Relaxed structures from a DFT study of a free-standing (001) film of 2 cation layers cut from polar orthorhombic (Pca21) Hf0.5Zr0.5O2; polar axis c, Hf and Zr in alternate planes, with 2 × (O replaced by 2 F) on each face per 26 Å² cell, faces named by its polarization as cut

They can include metastable forms, forms that only their symmetry keeps from distorting, and reference structures, such as a clean host or a free molecule. Many lattices were held, and may come from another functional. Learned potentials proposed many of the starting structures, and made any amorphous part.

A film (8 F, 2 Hf, 4 O and 2 Zr atoms), relaxed in r2SCAN+rVV10:
16
Lattice="5.0381 0 0 -0.0016 5.2489 0 0 0 19.3" pbc="T T F"
F 2.26 1.217 7.018
F 2.751 3.87 7.015
F 4.863 0.741 7.531
F 0.191 3.383 7.527
Zr 3.576 2.303 8.239
Hf 1.451 4.926 8.247
O 2.771 0.71 9.38
O 2.253 3.339 9.374
O 4.773 2.153 9.925
O 0.251 4.783 9.92
Hf 3.972 0.566 11.052
Zr 1.056 3.189 11.061
F 2.71 2.109 11.772
F 2.343 4.75 11.77
F 0.231 1.622 12.285
F 4.778 4.275 12.281
